Relaxed crystal structures

Sr3Cr2O8 (C2/c), relaxed in r2SCAN+U:
{"group": "C2/c", "cell": {"a": 9.714, "b": 5.553, "c": 13.782, "beta": 103.73}, "sites": [["Sr", "4e", 0, 0.2873, 0.25], ["Sr", "8f", 0.1016, 0.2483, 0.5545], ["Cr", "8f", 0.2023, 0.255, 0.8581], ["O", "8f", 0.1574, 0.3147, 0.7354], ["O", "8f", 0.3822, 0.2836, 0.9001], ["O", "8f", 0.1233, 0.4799, 0.9103], ["O", "8f", 0.1483, 0.988, 0.8954]]}

CrV3O6 (P1), relaxed in r2SCAN+U:
{"group": "P1", "cell": {"a": 4.994, "b": 4.999, "c": 5.419, "alpha": 116.57, "beta": 90.96, "gamma": 119.49}, "sites": [["Cr", "1a", 0, 0, 0], ["V", "1a", 0.1913, 0.3998, 0.5934], ["V", "1a", 0.4999, 0.9968, 0.4923], ["V", "1a", 0.6955, 0.3992, 0.0876], ["O", "1a", 0.0904, 0.4907, 0.2844], ["O", "1a", 0.2865, 0.1882, 0.7895], ["O", "1a", 0.3967, 0.1955, 0.2967], ["O", "1a", 0.5993, 0.8976, 0.7941], ["O", "1a", 0.7797, 0.8794, 0.2845], ["O", "1a", 0.9105, 0.5145, 0.7899]]}

CrVO3 (R32), relaxed in r2SCAN+U:
{"group": "R32", "cell": {"a": 4.99, "c": 13.834}, "sites": [["V", "6c", 0, 0, 0.1003], ["Cr", "6c", 0, 0, 0.4015], ["O", "9d", 0.3073, 0, 0], ["O", "9e", 0.6976, 0, 0.5]]}

CrVO3 (P2/c), relaxed in r2SCAN+U:
{"group": "P2/c", "cell": {"a": 7.417, "b": 4.999, "c": 5.392, "beta": 96.45}, "sites": [["V", "4g", 0.898, 0.247, 0.4533], ["Cr", "4g", 0.4034, 0.2501, 0.4438], ["O", "2e", 0, 0.5532, 0.25], ["O", "4g", 0.8448, 0.1, 0.097], ["O", "2f", 0.5, 0.9449, 0.25], ["O", "4g", 0.6501, 0.4042, 0.4041]]}

Ba3CrO5 (I4/mcm), relaxed in r2SCAN+U:
{"group": "I4/mcm", "cell": {"a": 7.284, "c": 11.725}, "sites": [["Ba", "4a", 0, 0, 0.25], ["Ba", "8h", 0.6799, 0.1799, 0], ["Cr", "4b", 0, 0.5, 0.25], ["O", "4c", 0, 0, 0], ["O", "16l", 0.1358, 0.6358, 0.1577]]}

CrVO3 (Ibca), relaxed in r2SCAN+U:
{"group": "Ibca", "cell": {"a": 9.245, "b": 9.381, "c": 9.41}, "sites": [["Cr", "8b", 0.25, 0.25, 0.25], ["Cr", "8c", 0.4645, 0, 0.25], ["V", "8d", 0.25, 0.4661, 0], ["V", "8e", 0, 0.25, 0.4651], ["O", "16f", 0.3931, 0.1565, 0.381], ["O", "16f", 0.3797, 0.3917, 0.1548], ["O", "16f", 0.1555, 0.3825, 0.3863]]}

CrVO3 (R3c), relaxed in r2SCAN+U:
{"group": "R3c", "cell": {"a": 4.991, "c": 13.795}, "sites": [["Cr", "6a", 0, 0, 0.347], ["V", "6a", 0, 0, 0.1495], ["O", "18b", 0.3093, 0.0052, 0.2502]]}
